Relaxed structures from a DFT study of B on Si's site next to a vacancy of N in Si3N4 (P63/m); on the N site with 3 Si at a mean 1.73 Å

They can include metastable forms, forms that only their symmetry keeps from distorting, and reference structures, such as a clean host or a free molecule. Many lattices were held, and may come from another functional. Learned potentials proposed many of the starting structures, and made any amorphous part.

A supercell with the defect (1 B, 95 N and 71 Si atoms, charge -1, net moment 1 μB), relaxed in HSE06:
167
Lattice="0 -13.173 0 11.4082 -6.5865 0 -3.8027 6.5865 11.6245" pbc="T T T"
N 8.634 -15.355 0.727
Si 5.274 -14.696 0.724
Si 10.027 -14.33 0.728
N 5.305 -12.911 0.721
N 1.375 -11.202 0.73
N 8.987 -11.202 0.724
Si -0.213 -10.513 0.735
Si 7.398 -10.498 0.718
N -0.01 -8.797 0.731
N 4.816 -8.758 0.726
N 7.603 -8.78 0.721
Si 1.579 -8.127 0.728
Si 9.195 -8.107 0.726
Si 6.223 -7.745 0.723
N 1.355 -6.414 0.726
N 9.01 -6.381 0.731
N 5.074 -4.652 0.723
B 3.606 -4.517 0.724
N 0.942 -2.122 0.726
Si 2.585 -1.308 0.727
N 2.883 -4.533 2.039
N 10.383 -17.589 2.194
Si 7.805 -15.836 2.173
N 6.244 -15.128 2.173
N 2.424 -13.387 2.164
N 9.995 -13.38 2.185
Si 5.198 -12.007 2.169
Si 2.218 -11.682 2.172
Si 9.827 -11.651 2.181
N 3.803 -10.975 2.184
N 6.594 -10.97 2.186
Si 4.009 -9.266 2.179
N 2.426 -8.557 2.18
N 10.006 -8.564 2.192
N 6.192 -6.791 2.174
Si 1.389 -5.436 2.15
Si 8.974 -5.428 2.183
Si 5.996 -5.063 2.164
N 0.012 -4.389 2.183
N 7.588 -4.388 2.157
Si 0.198 -2.658 2.156
Si 3.61 -3.937 3.526
N 3.803 -2.215 3.544
N 8.632 -15.36 3.634
Si 5.397 -14.694 3.601
Si 10.027 -14.332 3.637
N 5.22 -12.963 3.629
N 1.373 -11.213 3.631
N 8.985 -11.202 3.638
Si -0.208 -10.504 3.647
Si 7.4 -10.491 3.636
N 0.002 -8.785 3.642
N 4.814 -8.757 3.634
N 7.599 -8.774 3.646
Si 1.591 -8.105 3.631
Si 9.189 -8.1 3.64
Si 6.218 -7.739 3.631
N 1.408 -6.379 3.616
N 9.008 -6.373 3.643
N 5.191 -4.623 3.623
N 1.016 -2.183 3.621
Si 2.425 -1.163 3.591
N 2.793 -4.409 5.017
Si 5.184 -12.02 5.079
Si 2.209 -11.666 5.08
N 3.8 -10.98 5.09
N 6.589 -10.995 5.089
Si 4.008 -9.264 5.086
N 2.424 -8.556 5.087
N -1.408 -6.798 5.094
N 6.194 -6.792 5.086
Si 1.387 -5.428 5.064
Si 8.989 -5.425 5.098
Si -1.588 -5.071 5.092
Si 6.017 -5.066 5.077
N 0.001 -4.392 5.086
N 7.606 -4.389 5.085
Si 0.212 -2.675 5.074
Si 7.813 -2.671 5.083
N -1.375 -1.964 5.09
N 6.225 -1.969 5.074
N 2.398 -0.219 5.068
N -1.014 2.177 5.113
N 8.62 -15.349 6.542
N 5.213 -12.966 6.537
N 1.373 -11.213 6.542
N 8.982 -11.212 6.548
Si 7.399 -10.501 6.543
N 4.817 -8.761 6.54
N 7.607 -8.782 6.543
Si 1.591 -8.103 6.544
Si 9.199 -8.102 6.545
Si 6.223 -7.744 6.538
N 1.418 -6.376 6.523
N 5.175 -4.619 6.525
Si 3.589 -3.913 6.49
N 1.017 -2.179 6.533
N 3.803 -2.197 6.505
Si 5.394 -1.519 6.526
Si 2.421 -1.158 6.523
Si -0.21 -10.501 6.58
N 0.001 -8.784 6.566
Si -1.383 -7.745 6.554
N 9.021 -6.374 6.554
Si 5.184 -12.015 7.991
N 3.803 -10.976 7.993
N 6.59 -11 7.995
Si 4.008 -9.259 7.997
N 2.421 -8.556 7.998
N -1.402 -6.807 8.01
N 6.194 -6.793 7.99
Si 1.386 -5.432 7.984
Si -1.59 -5.08 8.006
Si 6.013 -5.066 7.983
N 0 -4.394 7.989
N 2.787 -4.405 7.959
N 7.604 -4.39 7.986
Si 0.21 -2.679 7.989
Si 7.815 -2.672 8
N -1.374 -1.968 7.996
N 6.227 -1.966 7.985
N 2.392 -0.208 7.981
Si -2.417 1.162 8.013
Si 2.214 1.517 7.992
N -1.009 2.178 8.055
N 4.829 -8.774 9.445
N 7.608 -8.784 9.448
Si 6.224 -7.745 9.446
N 1.42 -6.376 9.436
N 5.179 -4.615 9.435
Si 3.595 -3.904 9.419
N 1.013 -2.171 9.441
N 3.796 -2.188 9.417
Si 5.385 -1.515 9.436
Si 2.415 -1.152 9.438
N 5.203 0.212 9.445
N 1.388 1.961 9.447
Si 7.399 -10.505 9.453
N 0.001 -8.802 9.532
Si 1.594 -8.107 9.47
Si -1.378 -7.75 9.487
N -2.427 -4.626 9.455
Si -2.211 -1.517 9.451
N -2.396 0.208 9.459
Si -0.192 2.649 9.546
N -2.787 4.404 9.454
Si 5.17 -12.015 10.904
N 3.785 -10.975 10.921
N 6.581 -11.004 10.902
Si 4.002 -9.249 10.906
N 2.441 -8.541 10.899
N -1.378 -6.801 10.914
N 6.192 -6.793 10.896
Si 1.396 -5.42 10.897
Si -1.583 -5.096 10.912
Si 6.023 -5.063 10.892
N 0.002 -4.388 10.893
N 2.792 -4.383 10.874
N 7.617 -4.389 10.89
Si 0.208 -2.68 10.897
Si 7.803 -2.658 10.919
N -1.376 -1.97 10.901
N 6.203 -1.978 10.884
N 2.389 -0.205 10.896
Si -2.414 1.152 10.926
Si 2.193 1.523 10.907
N -0.919 2.054 11.034
